Relaxed surfaces of LuHgHf2N2 (P63/mmc)

Miller indices refer to the conventional cell with roughly a = 3.3 Å, c = 19.6 Å. A slab's termination, or an adsorbate's site, needn't be the most stable one. Unless it was free, the lattice is the bulk crystal's, which may come from another functional.

A (10-10) slab (16 Hf, 8 Hg, 8 Lu and 16 N atoms), relaxed in r2SCAN with the first 24 atoms held:
48
Lattice="3.2948 0 0 0 19.659 0 0 0 29.507" pbc="T T F"
N 1.647 1.442 12.376
N 1.647 8.388 12.376
Hf 1.647 12.39 12.376
Hf 1.647 17.099 12.376
Lu 0 0 13.327
Hg 0 4.915 13.327
Lu 0 9.83 13.327
Hg 0 14.744 13.327
Hf 1.647 2.56 14.278
Hf 1.647 7.269 14.278
N 1.647 11.271 14.278
N 1.647 18.217 14.278
N 0 1.442 15.229
N 0 8.388 15.229
Hf 0 12.39 15.229
Hf 0 17.099 15.229
Lu 1.647 0 16.18
Hg 1.647 4.915 16.18
Lu 1.647 9.83 16.18
Hg 1.647 14.744 16.18
Hf 0 2.56 17.131
Hf 0 7.269 17.131
N 0 11.271 17.131
N 0 18.217 17.131
Hg 0 4.915 7.703
Hf 1.647 2.547 8.741
Hf 1.647 7.283 8.741
N 0 1.394 9.465
N 0 8.435 9.465
Hg 1.647 4.915 10.543
Lu 1.647 0.016 10.551
Lu 1.647 9.814 10.551
Hf 0 2.584 11.464
Hf 0 7.246 11.464
N 0 11.314 11.456
N 0 18.175 11.456
Hf 1.647 12.413 18.043
Hf 1.647 17.075 18.043
N 1.647 1.484 18.052
N 1.647 8.345 18.052
Lu 0 9.845 18.956
Hg 0 14.744 18.964
Lu 0 19.643 18.956
N 1.647 11.224 20.042
N 1.647 18.265 20.042
Hf 0 12.376 20.766
Hf 0 17.112 20.766
Hg 1.647 14.744 21.804

A (0001) slab (4 Hf, 2 Hg, 2 Lu and 4 N atoms), relaxed in r2SCAN with the first 5 atoms held:
12
Lattice="3.2948 0 0 -1.6474 2.8534 0 0 0 32.5445" pbc="T T F"
Lu 0 0 12.535
N 1.647 0.951 13.977
Hf 0 1.902 15.095
Hg 0 0 17.45
Hf 0 1.902 19.804
Hg 0 0 7.671
Hf 1.647 0.951 9.959
N 0 1.902 11.103
N 1.647 0.951 20.917
Lu 0 0 22.374
N 0 1.902 23.794
Hf 1.647 0.951 24.94

A (10-11) slab (16 Hf, 8 Hg, 8 Lu and 16 N atoms), relaxed in r2SCAN with the first 24 atoms held:
48
Lattice="3.2948 0 0 1.6474 19.865 0 0 0 29.4915" pbc="T T F"
N 3.295 10.608 12.298
Lu 1.647 19.045 12.562
N 1.647 7.618 12.825
Hg 3.295 4.044 13.268
N 3.295 17.482 13.296
Hf 1.647 11.578 13.4
Hf 1.647 1.577 13.871
Lu 3.295 8.908 13.974
Hf 1.647 16.238 14.076
Hf 1.647 6.238 14.547
N 3.295 0.334 14.651
Hg 3.295 13.772 14.68
N 1.647 10.198 15.122
Lu 3.295 18.635 15.385
N 3.295 7.208 15.649
Hg 1.647 3.634 16.091
N 1.647 17.072 16.12
Hf 3.295 11.168 16.224
Hf 3.295 1.167 16.695
Lu 1.647 8.498 16.797
Hf 3.295 15.829 16.9
Hf 3.295 5.828 17.371
Hg 1.647 13.362 17.503
N 3.295 19.789 17.475
Hg 3.295 4.856 7.696
Hf 1.647 2.377 8.397
N 3.295 1.127 8.939
Hf 1.647 7.036 9.069
Lu 3.295 19.47 9.795
N 3.295 8.062 9.948
Hg 1.647 4.434 10.523
N 1.647 17.884 10.49
Hf 3.295 1.986 11.1
Lu 1.647 9.308 11.218
Hf 3.295 16.71 11.262
N 1.647 0.682 11.821
Hf 3.295 6.611 11.761
Hg 1.647 14.26 11.874
N 3.295 9.721 17.914
Lu 1.647 18.221 18.144
N 1.647 6.758 18.433
Hf 1.647 10.788 19.009
N 3.295 16.715 19.052
Lu 3.295 8.089 19.538
Hf 1.647 15.461 19.569
Hg 3.295 13.129 20.462
N 1.647 9.278 20.838
Hf 3.295 10.372 21.539

A (10-12) slab (16 Hf, 8 Hg, 8 Lu and 16 N atoms), relaxed in r2SCAN:
48
Lattice="3.2948 0 0 0 20.4706 0 0 0 28.542" pbc="T T F"
Hf 1.647 6.47 7.923
Hg 1.647 3.682 8.684
N 0 7.446 8.763
Hf 0 1.322 9.267
N 1.647 -0.001 9.601
Lu 1.647 8.463 10.19
Lu 0 18.885 10.251
Hf 0 5.756 10.437
N 1.647 17.212 10.727
Hf 0 15.946 11.307
N 0 9.608 11.432
Hg 1.647 13.425 11.525
N 1.647 6.682 11.643
Hg 0 3.087 11.669
Hf 1.647 0.596 11.869
N 0 19.659 12.39
Hf 1.647 10.504 12.502
Lu 0 7.762 12.898
Lu 1.647 18.112 12.943
Hf 1.647 5.073 13.188
N 0 16.443 13.376
N 1.647 9.003 14.134
Hg 0 12.542 14.123
Hf 1.647 15.071 14.057
Hg 1.647 2.36 14.419
N 0 5.9 14.408
Hf 0 20.302 14.485
N 1.647 18.929 15.166
Hf 0 9.829 15.354
Lu 1.647 7.141 15.644
Lu 0 17.261 15.599
Hf 0 4.398 16.04
N 1.647 15.713 16.153
Hf 0 14.306 16.673
N 0 8.221 16.899
Hg 1.647 11.815 16.873
Hg 0 1.477 17.017
N 1.647 5.294 17.11
Hf 1.647 19.426 17.235
N 0 18.161 17.815
Hf 1.647 9.146 18.105
Lu 1.647 16.488 18.291
Lu 0 6.439 18.352
N 0 14.903 18.942
Hf 1.647 13.58 19.275
N 1.647 7.456 19.779
Hg 0 11.22 19.858
Hf 0 8.432 20.619

A (20-21) slab (32 Hf, 16 Hg, 16 Lu and 32 N atoms), relaxed in r2SCAN with the first 57 atoms held:
96
Lattice="3.2948 0 0 1.6474 39.4214 0 0 0 30.485" pbc="T T F"
N 3.295 10.966 11.875
Hg 1.647 24.303 11.889
N 1.647 1.094 12.112
Lu 1.647 29.205 12.245
N 3.295 17.894 12.377
N 1.647 8.021 12.615
Hg 1.647 34.106 12.6
Hf 3.295 21.886 12.667
Hf 1.647 12.013 12.904
Hf 3.295 26.582 13.008
Lu 1.647 39.008 12.956
Hf 1.647 16.71 13.245
Hg 3.295 4.489 13.312
N 3.295 30.574 13.298
N 1.647 20.701 13.535
Lu 3.295 9.391 13.668
N 3.295 37.501 13.8
Hg 3.295 14.293 14.023
N 1.647 27.629 14.038
Hf 1.647 2.072 14.09
Hf 1.647 31.62 14.327
Hf 1.647 6.768 14.431
Lu 3.295 19.194 14.379
N 1.647 10.76 14.721
Hg 3.295 24.096 14.735
Hf 1.647 36.317 14.668
N 3.295 0.887 14.958
Lu 3.295 28.998 15.091
N 1.647 17.687 15.223
Hg 3.295 33.9 15.446
N 3.295 7.815 15.461
Hf 1.647 21.679 15.513
Hf 3.295 11.806 15.75
Lu 3.295 38.802 15.802
Hf 1.647 26.376 15.854
Hf 3.295 16.503 16.091
N 1.647 30.367 16.144
Hg 1.647 4.282 16.158
N 3.295 20.495 16.381
Lu 1.647 9.184 16.514
N 1.647 37.295 16.646
Hf 3.295 1.865 16.936
Hg 1.647 14.086 16.869
N 3.295 27.422 16.883
Lu 1.647 18.988 17.225
Hf 3.295 31.414 17.173
Hf 3.295 6.562 17.277
Hf 3.295 36.111 17.514
N 3.295 10.553 17.567
Hg 1.647 23.89 17.581
N 1.647 0.681 17.804
Lu 1.647 28.792 17.936
N 3.295 17.481 18.069
N 1.647 7.608 18.306
Hg 1.647 33.693 18.292
Hf 3.295 21.472 18.359
Hf 1.647 11.6 18.596
Hg 3.295 4.902 7.685
Hf 1.647 2.478 8.563
Hf 1.647 7.176 8.904
Hg 3.295 24.495 9.075
N 3.295 1.277 9.205
N 3.295 8.262 9.711
Hf 1.647 22.052 9.956
Lu 3.295 39.247 10.179
Hf 1.647 26.783 10.29
Hg 1.647 4.692 10.531
N 3.295 20.861 10.596
Lu 1.647 9.573 10.894
N 1.647 37.702 10.98
N 3.295 27.885 11.084
Hf 3.295 2.304 11.29
Hf 3.295 6.943 11.624
Lu 1.647 19.403 11.6
Hf 3.295 36.579 11.832
Lu 1.647 38.587 18.583
Hf 3.295 26.196 18.669
Hf 1.647 16.273 18.896
N 3.295 30.094 18.963
N 1.647 20.331 19.199
Lu 3.295 8.989 19.294
Hg 3.295 13.875 19.649
N 3.295 37.148 19.595
N 1.647 27.186 19.682
Lu 3.295 18.77 19.992
Hf 1.647 31.234 19.979
Hf 1.647 35.935 20.202
N 1.647 10.288 20.496
Lu 3.295 28.579 20.696
N 1.647 17.316 20.975
Hf 3.295 11.381 21.295
Hg 3.295 33.674 21.263
Hf 3.295 16.114 21.613
N 1.647 29.859 21.91
Hg 1.647 13.679 22.484
Hf 3.295 30.999 22.532

A (20-23) slab (32 Hf, 16 Hg, 16 Lu and 32 N atoms), relaxed in r2SCAN with the first 51 atoms held:
96
Lattice="3.2948 0 0 1.6474 40.2391 0 0 0 29.8413" pbc="T T F"
Hf 3.295 16.303 12.071
Hf 1.647 21.508 12.231
Lu 1.647 39.025 12.151
Hg 1.647 13.8 12.499
Hf 1.647 31.517 12.463
N 3.295 10.204 12.69
Lu 3.295 28.814 12.848
N 3.295 37.414 12.773
N 3.295 20.213 12.922
N 1.647 7.184 13.006
Hg 3.295 3.588 13.196
Hf 1.647 26.11 13.232
Lu 1.647 18.602 13.545
Hf 1.647 36.119 13.465
Hf 1.647 1.085 13.625
Hf 1.647 11.094 13.857
Hg 3.295 33.616 13.893
N 1.647 30.02 14.084
Lu 3.295 8.39 14.242
N 3.295 16.991 14.167
N 1.647 40.029 14.316
N 3.295 27 14.4
Hf 1.647 5.687 14.626
Hg 1.647 23.404 14.59
Hf 1.647 15.696 14.859
Lu 3.295 38.418 14.939
Hf 3.295 20.901 15.019
Hg 3.295 13.193 15.287
Hf 3.295 30.91 15.251
N 1.647 9.597 15.478
Lu 1.647 28.207 15.636
N 1.647 36.807 15.561
N 1.647 19.606 15.71
N 3.295 6.577 15.794
Hg 1.647 2.981 15.984
Hf 3.295 25.503 16.02
Lu 3.295 17.995 16.333
Hf 3.295 35.512 16.253
Hf 3.295 0.478 16.413
Hf 3.295 10.487 16.645
Hg 1.647 33.009 16.681
N 3.295 29.413 16.872
Lu 1.647 7.783 17.03
N 1.647 16.384 16.955
N 3.295 39.422 17.104
N 1.647 26.393 17.188
Hf 3.295 5.08 17.415
Hg 3.295 22.797 17.378
Hf 3.295 15.089 17.647
Lu 1.647 37.811 17.727
Hf 1.647 20.294 17.807
Hg 3.295 4.788 7.694
Hf 1.647 27.266 7.989
Hf 1.647 2.265 8.221
N 3.295 0.979 8.676
N 3.295 28.309 8.761
Hg 1.647 24.442 8.875
Hf 1.647 6.868 9.218
Lu 3.295 39.639 9.422
Hf 3.295 22.064 9.604
N 1.647 20.761 10.032
N 1.647 38.008 10.003
Lu 1.647 29.417 10.144
N 3.295 7.829 10.168
Hg 1.647 4.169 10.486
Hf 3.295 26.674 10.48
Hf 3.295 36.782 10.692
Lu 3.295 19.209 10.822
Hf 3.295 1.686 10.89
Hg 1.647 34.288 11.129
N 1.647 17.548 11.411
N 3.295 30.586 11.368
N 1.647 0.335 11.516
Lu 1.647 8.985 11.521
N 1.647 27.674 11.644
Hg 3.295 24.027 11.831
Hf 3.295 6.255 11.873
Hg 1.647 12.567 18.048
Hf 1.647 30.364 18.026
N 3.295 8.925 18.229
Lu 3.295 27.6 18.349
N 1.647 5.933 18.54
N 3.295 19.049 18.467
N 3.295 36.242 18.482
Hf 1.647 34.942 18.895
Lu 1.647 17.388 19.055
Hf 1.647 9.911 19.398
Hg 3.295 32.574 19.649
Lu 3.295 7.183 19.735
N 1.647 28.725 19.739
N 3.295 15.834 19.845
Hf 1.647 14.531 20.272
Hf 3.295 29.747 20.523
Hg 3.295 12.148 21.001
N 1.647 8.278 21.113
Hf 3.295 9.323 21.89

A (10-14) slab (20 Hf, 10 Hg, 10 Lu and 20 N atoms), relaxed in r2SCAN:
60
Lattice="3.2948 0 0 0 22.7321 0 0 0 26.953" pbc="T T F"
N 1.647 9.055 7.785
Hf 0 4.166 8.205
Hg 0 1.268 8.389
Lu 1.647 6.982 8.381
Hf 1.647 21.569 8.442
N 0 20.186 8.47
Hg 0 12.829 8.55
Hf 0 9.741 8.693
N 0 16.738 8.706
Lu 1.647 18.472 8.673
Hf 1.647 15.36 8.957
N 1.647 4.785 9.445
N 0 7.775 9.961
Hf 1.647 2.851 10.568
Hf 0 20.171 10.792
Lu 0 5.56 10.939
Hg 1.647 11.284 10.887
N 1.647 18.698 10.938
N 1.647 15.287 11.105
Lu 0 17.045 11.084
Hg 1.647 22.692 11.141
Hf 1.647 8.288 11.327
Hf 0 13.818 11.366
N 0 3.376 11.966
N 1.647 6.405 12.475
Hf 0 1.491 13.13
Hf 1.647 18.761 13.169
Hg 0 9.877 13.345
N 0 17.272 13.432
Lu 1.647 4.203 13.477
N 0 13.866 13.521
Lu 1.647 15.569 13.477
Hg 0 21.261 13.608
Hf 0 6.914 13.823
Hf 1.647 12.376 13.784
N 1.647 2.001 14.478
N 0 5.03 14.987
Hf 1.647 0.117 15.626
Hf 0 17.319 15.587
Hg 1.647 8.446 15.812
N 1.647 15.851 15.848
Lu 0 14.092 15.87
Lu 0 2.845 16.014
N 1.647 12.44 16.015
Hg 1.647 19.853 16.066
Hf 0 10.967 16.161
Hf 1.647 5.554 16.385
N 0 0.631 16.992
N 1.647 3.62 17.508
Hf 1.647 15.777 17.996
N 0 14.399 18.247
Lu 1.647 12.665 18.28
Hf 0 21.397 18.26
Hg 0 18.308 18.403
Hf 1.647 9.569 18.511
N 0 10.952 18.483
Lu 1.647 1.423 18.572
Hg 0 7.137 18.564
Hf 0 4.239 18.748
N 1.647 22.082 19.168
